Relaxed surfaces of LiMgTlSbNaSe4 (R3m)

Miller indices refer to the conventional cell with roughly a = 4.2 Å, c = 44.5 Å. A slab's termination, or an adsorbate's site, needn't be the most stable one. Unless it was free, the lattice is the bulk crystal's, which may come from another functional.

A (0001) slab (2 Li, 2 Mg, 2 Na, 2 Sb, 8 Se and 2 Tl atoms), relaxed in r2SCAN with the first 8 atoms held:
18
Lattice="4.2237 0 0 0 7.3156 0 0 0 29.6524" pbc="T T F"
Se 0 0 12.682
Se 2.112 3.658 12.682
Na 0 2.439 14.673
Na 2.112 6.096 14.673
Se 2.112 1.219 16.353
Se 0 4.877 16.353
Li 0 0 16.924
Li 2.112 3.658 16.924
Tl 0 7.284 7.604
Se 0 2.358 9.406
Se 2.112 6.132 9.491
Sb 2.112 1.258 10.891
Sb 0 5.014 11.274
Mg 2.112 1.169 18.839
Mg 0 4.923 18.891
Se 0 0.031 19.812
Se 2.112 3.616 19.824
Tl 0 2.358 21.753

A (11-20) slab (5 Li, 5 Mg, 5 Na, 5 Sb, 20 Se and 5 Tl atoms), relaxed in r2SCAN with the first 9 atoms held:
45
Lattice="7.3156 0 0 2.4385 14.8324 0 0 0 23.2674" pbc="T T F"
Tl 2.439 2.429 11.634
Se 4.877 4.512 11.634
Sb 7.316 6.149 11.634
Se 2.439 7.701 11.634
Na 4.877 9.693 11.634
Se 7.316 11.372 11.634
Li 2.439 11.943 11.634
Mg 7.316 13.915 11.634
Se 2.439 14.79 11.634
Tl 2.474 2.5 7.284
Se 7.235 11.425 7.319
Se 9.728 14.726 7.317
Li 2.32 12.099 7.395
Se 2.41 7.713 7.511
Na 4.97 9.704 7.509
Se 4.728 4.369 7.582
Sb 7.613 6.306 7.665
Mg 7.445 13.85 7.715
Tl 6.11 2.323 9.372
Sb 3.751 6.002 9.419
Se 6.181 7.707 9.4
Se 3.651 11.38 9.446
Mg 3.562 13.958 9.446
Se 3.568 0.069 9.543
Se 1.198 4.571 9.499
Na 8.6 9.673 9.486
Li 6.085 11.887 9.501
Se 3.568 0.069 13.725
Se 1.198 4.571 13.768
Sb 3.751 6.002 13.848
Na 8.6 9.673 13.782
Se 3.651 11.38 13.822
Li 6.085 11.887 13.766
Mg 3.562 13.958 13.821
Tl 6.11 2.323 13.896
Se 6.181 7.707 13.867
Sb 7.613 6.306 15.602
Mg 7.445 13.85 15.552
Se 4.728 4.369 15.686
Se 2.41 7.713 15.756
Na 4.97 9.704 15.758
Se 7.235 11.425 15.948
Li 2.32 12.099 15.873
Se 9.728 14.726 15.95
Tl 2.474 2.5 15.983

A (0001) slab (1 Li, 1 Mg, 1 Na, 1 Sb, 4 Se and 1 Tl atoms), relaxed in r2SCAN with the first 4 atoms held:
9
Lattice="4.2237 0 0 -2.1118 3.6578 0 0 0 27.1809" pbc="T T F"
Sb 2.112 1.219 11.13
Se 0 0 12.682
Na 0 2.439 14.673
Se 2.112 1.219 16.353
Tl 0 0 7.597
Se 0 2.439 9.404
Li 0 0 17.095
Mg 2.112 1.219 19.056
Se 0 0 19.679

A (1 0 -1 10) slab (4 Li, 4 Mg, 4 Na, 4 Sb, 16 Se and 4 Tl atoms), relaxed in r2SCAN with the first 11 atoms held:
36
Lattice="4.2237 0 0 0 19.2006 0 0 0 25.881" pbc="T T F"
Se 2.112 11.108 11.85
Na 0 9.036 11.975
Sb 0 4.75 12.341
Se 2.112 6.724 12.298
Se 2.112 2.711 12.439
Li 0 12.323 12.43
Tl 0 0.328 12.82
Mg 0 15.395 13.061
Se 2.112 16.845 13.447
Se 0 13.431 14.676
Na 2.112 11.359 14.801
Mg 0 10.813 7.818
Se 2.112 12.135 7.763
Se 0 8.634 8.981
Na 2.112 6.659 9.279
Se 0 4.43 9.726
Li 2.112 9.836 9.659
Se 0 0.423 9.773
Sb 2.112 2.295 9.821
Tl 2.112 17.039 10.093
Mg 2.112 13.053 10.157
Se 0 14.523 10.632
Se 0 9.033 15.31
Li 2.112 14.68 15.286
Sb 2.112 6.884 15.466
Se 0 4.965 15.598
Tl 2.112 2.364 15.835
Mg 2.112 17.803 15.873
Se 0 0.024 16.375
Na 0 13.776 17.571
Se 2.112 15.873 17.567
Sb 0 9.575 17.85
Se 2.112 11.352 17.778
Li 0 17.12 17.96
Se 2.112 7.282 18.149
Tl 0 5.193 18.639

A (10-17) slab (4 Li, 4 Mg, 4 Na, 4 Sb, 16 Se and 4 Tl atoms), relaxed in r2SCAN with the first 16 atoms held:
36
Lattice="4.2237 0 0 -2.1118 17.1127 0 0 0 26.3714" pbc="T T F"
Tl 0 0.889 11.025
Se 2.112 3.302 11.043
Se 0 15.252 11.201
Sb 0 5.33 11.283
Se 2.112 7.283 11.566
Na 0 9.617 11.629
Se 2.112 11.681 11.848
Li 0 12.784 12.621
Mg 0 15.709 13.751
Tl 2.112 2.714 14.195
Se 0 5.127 14.213
Se 2.112 17.076 14.371
Sb 2.112 7.154 14.453
Se 0 9.108 14.736
Na 2.112 11.442 14.8
Se 0 13.506 15.019
Mg 0 12.092 7.878
Tl 0 16.347 7.926
Se 0 1.504 8.014
Se 2.112 13.459 7.981
Sb 2.112 3.457 8.369
Se 0 5.441 8.47
Na 2.112 7.673 8.539
Se 0 9.743 8.584
Li 2.112 10.687 9.551
Mg 2.112 13.886 10.568
Li 2.112 14.691 15.836
Mg 0 0.574 16.865
Se 2.112 6.941 17.162
Se 2.112 1.935 17.369
Sb 0 9.083 17.405
Tl 0 4.559 17.495
Se 2.112 10.894 17.646
Na 0 13.374 17.95
Se 2.112 15.513 18.263
Li 0 16.705 18.762
